Relaxed surfaces of LaNd2Ir (Pnma)

Miller indices refer to the conventional cell with roughly a = 7.4 Å, b = 10.0 Å, c = 6.6 Å. A slab's termination, or an adsorbate's site, needn't be the most stable one. Unless it was free, the lattice is the bulk crystal's, which may come from another functional.

A (010) slab (4 Ir, 4 La and 8 Nd atoms), relaxed in RPBE:
16
Lattice="6.7078 0 0 0 7.4576 0 0 0 24.3808" pbc="T T F"
Nd 4.575 1.223 7.975
Nd 5.487 4.951 7.975
La 1.037 0.325 9.532
La 2.317 4.054 9.532
Ir 6.282 2.818 9.759
Ir 3.78 6.546 9.759
Nd 4.505 1.329 11.565
Nd 5.556 5.058 11.565
Nd 1.151 2.4 12.816
Nd 2.203 6.129 12.816
Ir 2.928 0.911 14.622
Ir 0.426 4.64 14.622
La 4.391 3.404 14.849
La 5.671 7.133 14.849
Nd 1.221 2.506 16.405
Nd 2.133 6.235 16.405

A (010) slab with N added as an adsorbate (4 Ir, 4 La, 1 N and 8 Nd atoms), relaxed in RPBE with the first 8 atoms held:
17
Lattice="6.7078 0 0 0 7.4576 0 0 0 24.3808" pbc="T T F"
Nd 4.575 1.223 6.725
Nd 5.487 4.951 6.725
La 1.037 0.325 8.282
La 2.317 4.054 8.282
Ir 6.282 2.818 8.509
Ir 3.78 6.546 8.509
Nd 4.505 1.329 10.315
Nd 5.556 5.058 10.315
Nd 1.192 2.43 11.487
Nd 2.192 6.155 11.574
Ir 2.862 0.939 13.272
Ir 0.516 4.541 13.268
La 4.491 3.513 13.806
La 5.484 6.974 13.843
N 4.172 5.457 14.927
Nd 1.307 2.49 15.096
Nd 2.174 6.237 15.25

A (010) slab with N added as an adsorbate (4 Ir, 4 La, 1 N and 8 Nd atoms), relaxed in RPBE with the first 8 atoms held:
17
Lattice="6.7078 0 0 0 7.4576 0 0 0 24.3808" pbc="T T F"
Nd 4.575 1.223 6.725
Nd 5.487 4.951 6.725
La 1.037 0.325 8.282
La 2.317 4.054 8.282
Ir 6.282 2.818 8.509
Ir 3.78 6.546 8.509
Nd 4.505 1.329 10.315
Nd 5.556 5.058 10.315
Nd 1.176 2.391 11.595
Nd 2.213 6.126 11.564
Ir 0.279 4.65 13.212
Ir 2.978 0.839 13.32
La 5.653 7.082 13.503
La 4.428 3.357 13.814
Nd 2.067 6.006 15.224
Nd 1.427 2.518 15.268
N 3.041 4.03 15.515

A (010) slab with O added as an adsorbate (4 Ir, 4 La, 8 Nd and 1 O atoms), relaxed in RPBE with the first 8 atoms held:
17
Lattice="6.7078 0 0 0 7.4576 0 0 0 24.3808" pbc="T T F"
Nd 4.575 1.223 6.725
Nd 5.487 4.951 6.725
La 1.037 0.325 8.282
La 2.317 4.054 8.282
Ir 6.282 2.818 8.509
Ir 3.78 6.546 8.509
Nd 4.505 1.329 10.315
Nd 5.556 5.058 10.315
Nd 1.159 2.389 11.583
Nd 2.205 6.12 11.578
Ir 0.258 4.615 13.253
Ir 2.903 0.862 13.38
La 5.636 7.094 13.507
La 4.345 3.368 13.787
Nd 1.308 2.5 15.233
Nd 2.06 6.023 15.169
O 2.969 3.977 15.593

A (010) slab with O added as an adsorbate (4 Ir, 4 La, 8 Nd and 1 O atoms), relaxed in RPBE with the first 8 atoms held:
17
Lattice="6.7078 0 0 0 7.4576 0 0 0 24.3808" pbc="T T F"
Nd 4.575 1.223 6.725
Nd 5.487 4.951 6.725
La 1.037 0.325 8.282
La 2.317 4.054 8.282
Ir 6.282 2.818 8.509
Ir 3.78 6.546 8.509
Nd 4.505 1.329 10.315
Nd 5.556 5.058 10.315
Nd 1.209 2.424 11.498
Nd 2.175 6.151 11.512
Ir 2.952 0.909 13.235
Ir 0.531 4.567 13.291
La 4.529 3.516 13.84
La 5.547 7.014 13.771
O 4.27 5.506 14.997
Nd 1.352 2.46 15.069
Nd 2.212 6.239 15.183
